Relaxed crystal structures

ThZrCl8 (I-4), relaxed in r2SCAN+rVV10:
{"group": "I-4", "cell": {"a": 6.22, "c": 12.583}, "sites": [["Th", "2a", 0, 0, 0], ["Zr", "2d", 0, 0.5, 0.75], ["Cl", "8g", 0.1797, 0.7855, 0.1825], ["Cl", "8g", 0.3487, 0.2179, 0.0777]]}

ThOsO4Cl4 (F-43m), relaxed in r2SCAN+rVV10:
{"group": "F-43m", "cell": {"a": 10.834}, "sites": [["Th", "4a", 0, 0, 0], ["Os", "4c", 0.25, 0.25, 0.25], ["O", "16e", 0.1594, 0.1594, 0.1594], ["Cl", "16e", 0.8629, 0.8629, 0.8629]]}

ThOsO4F4 (F-43m), relaxed in r2SCAN+rVV10:
{"group": "F-43m", "cell": {"a": 10.475}, "sites": [["Th", "4a", 0, 0, 0], ["Os", "4c", 0.25, 0.25, 0.25], ["O", "16e", 0.1566, 0.1566, 0.1566], ["F", "16e", 0.8828, 0.8828, 0.8828]]}

ThXeO4F4 (F-43m), relaxed in r2SCAN+rVV10:
{"group": "F-43m", "cell": {"a": 10.745}, "sites": [["Th", "4a", 0, 0, 0], ["Xe", "4c", 0.25, 0.25, 0.25], ["O", "16e", 0.1568, 0.1568, 0.1568], ["F", "16e", 0.8861, 0.8861, 0.8861]]}
